Relaxed surfaces of CsAl2GaAs2Te2 (I-4m2)

Miller indices refer to the conventional cell with roughly a = 4.1 Å, c = 27.4 Å. A slab's termination, or an adsorbate's site, needn't be the most stable one. Unless it was free, the lattice is the bulk crystal's, which may come from another functional.

A (100) slab (12 Al, 12 As, 6 Cs, 6 Ga and 12 Te atoms), relaxed in r2SCAN+rVV10 with the first 16 atoms held:
48
Lattice="4.0749 0 0 0 26.9624 0 0 0 26.5673" pbc="T T F"
Ga 0 0 12.265
As 2.037 1.376 12.265
Cs 2.037 6.741 12.265
Al 0 10.745 12.265
As 2.037 12.105 12.265
Al 0 16.217 12.265
Te 2.037 17.814 12.265
Te 2.037 22.629 12.265
Al 2.037 2.736 14.302
Te 0 4.333 14.302
Te 0 9.148 14.302
Ga 2.037 13.481 14.302
As 0 14.857 14.302
Cs 0 20.222 14.302
Al 2.037 24.226 14.302
As 0 25.586 14.302
Te 2.037 17.502 7.473
As 2.037 12.334 7.914
Te 2.037 22.96 7.883
As 2.037 1.464 7.993
Cs 2.037 6.768 7.987
Ga 0 0.315 8.678
Al 0 11.305 8.706
Al 0 16.517 8.663
Cs 0 20.355 9.744
Te 0 4.366 10.014
Al 2.037 2.672 10.129
Te 0 9.13 10.117
Al 2.037 24.161 10.116
Ga 2.037 13.366 10.152
As 0 14.786 10.296
As 0 25.52 10.313
As 2.037 1.304 16.271
As 2.037 12.039 16.255
Al 0 16.153 16.439
Ga 0 26.847 16.415
Al 0 10.68 16.451
Te 2.037 22.612 16.45
Te 2.037 17.847 16.553
Cs 2.037 6.874 16.824
Al 2.037 3.036 17.904
Ga 2.037 13.796 17.889
Al 2.037 24.786 17.861
As 0 14.946 18.575
Cs 0 20.249 18.581
Te 0 9.478 18.684
As 0 25.815 18.654
Te 0 4.021 19.094

A (100) slab (12 Al, 12 As, 6 Cs, 6 Ga and 12 Te atoms), relaxed in r2SCAN+rVV10 with the first 16 atoms held:
48
Lattice="4.0749 0 0 0 26.9624 0 0 0 26.5673" pbc="T T F"
Ga 0 0 12.265
As 2.037 1.376 12.265
Cs 2.037 6.741 12.265
Al 0 10.745 12.265
As 2.037 12.105 12.265
Al 0 16.217 12.265
Te 2.037 17.814 12.265
Te 2.037 22.629 12.265
Al 2.037 2.736 14.302
Te 0 4.333 14.302
Te 0 9.148 14.302
Ga 2.037 13.481 14.302
As 0 14.857 14.302
Cs 0 20.222 14.302
Al 2.037 24.226 14.302
As 0 25.586 14.302
Te 2.037 17.47 7.426
As 2.037 12.348 7.914
Te 2.037 22.926 7.892
As 2.037 1.452 7.994
Cs 2.037 6.731 7.976
Al 0 16.445 8.578
Ga 0 0.298 8.69
Al 0 11.279 8.668
Cs 0 20.372 9.718
Te 0 4.366 10.023
Al 2.037 2.669 10.121
Te 0 9.131 10.1
Al 2.037 24.144 10.086
Ga 2.037 13.374 10.161
As 0 14.79 10.288
As 0 25.507 10.324
As 2.037 12.026 16.243
As 2.037 1.309 16.279
Al 0 16.15 16.446
Ga 0 26.855 16.406
Al 0 10.663 16.481
Te 2.037 17.847 16.544
Te 2.037 22.612 16.468
Cs 2.037 6.891 16.849
Ga 2.037 13.779 17.877
Al 2.037 24.76 17.9
Al 2.037 2.964 17.989
As 0 14.933 18.573
Cs 0 20.212 18.591
Te 0 9.445 18.676
As 0 25.829 18.653
Te 0 3.988 19.141

A (100) slab (18 Al, 18 As, 9 Cs, 9 Ga and 18 Te atoms), relaxed in r2SCAN+rVV10 with the first 24 atoms held:
72
Lattice="4.0749 0 0 0 26.9624 0 0 0 32.6797" pbc="T T F"
Al 2.037 2.736 14.302
Te 0 4.333 14.302
Te 0 9.148 14.302
Ga 2.037 13.481 14.302
As 0 14.857 14.302
Cs 0 20.222 14.302
Al 2.037 24.226 14.302
As 0 25.586 14.302
Ga 0 0 16.34
As 2.037 1.376 16.34
Cs 2.037 6.741 16.34
Al 0 10.745 16.34
As 2.037 12.105 16.34
Al 0 16.217 16.34
Te 2.037 17.814 16.34
Te 2.037 22.629 16.34
Al 2.037 2.736 18.377
Te 0 4.333 18.377
Te 0 9.148 18.377
Ga 2.037 13.481 18.377
As 0 14.857 18.377
Cs 0 20.222 18.377
Al 2.037 24.226 18.377
As 0 25.586 18.377
Te 2.037 17.404 7.385
Te 2.037 23.083 7.828
Cs 2.037 6.734 7.921
As 2.037 12.315 7.933
As 2.037 1.437 7.974
Al 0 16.456 8.607
Ga 0 0.285 8.691
Al 0 11.28 8.726
Cs 0 20.461 9.567
Te 0 4.395 9.945
Al 2.037 2.692 10.071
Te 0 9.083 10.11
Al 2.037 24.167 10.113
Ga 2.037 13.394 10.154
As 0 14.8 10.327
As 0 25.529 10.353
Te 2.037 17.892 11.989
As 2.037 1.45 12.229
Cs 2.037 6.667 12.231
Al 0 10.706 12.234
As 2.037 12.077 12.24
Te 2.037 22.593 12.236
Ga 0 0.033 12.293
Al 0 16.285 12.282
Ga 0 0.033 20.387
Cs 2.037 6.667 20.448
Al 0 10.706 20.446
As 2.037 12.077 20.439
Al 0 16.285 20.398
Te 2.037 22.593 20.444
As 2.037 1.45 20.451
Te 2.037 17.892 20.691
As 0 25.529 22.327
As 0 14.8 22.353
Ga 2.037 13.394 22.526
Al 2.037 2.692 22.609
Te 0 9.083 22.569
Al 2.037 24.167 22.567
Te 0 4.395 22.735
Cs 0 20.461 23.113
Ga 0 0.285 23.989
Al 0 11.28 23.954
Al 0 16.456 24.073
As 2.037 1.437 24.705
As 2.037 12.315 24.746
Cs 2.037 6.734 24.758
Te 2.037 23.083 24.852
Te 2.037 17.404 25.295
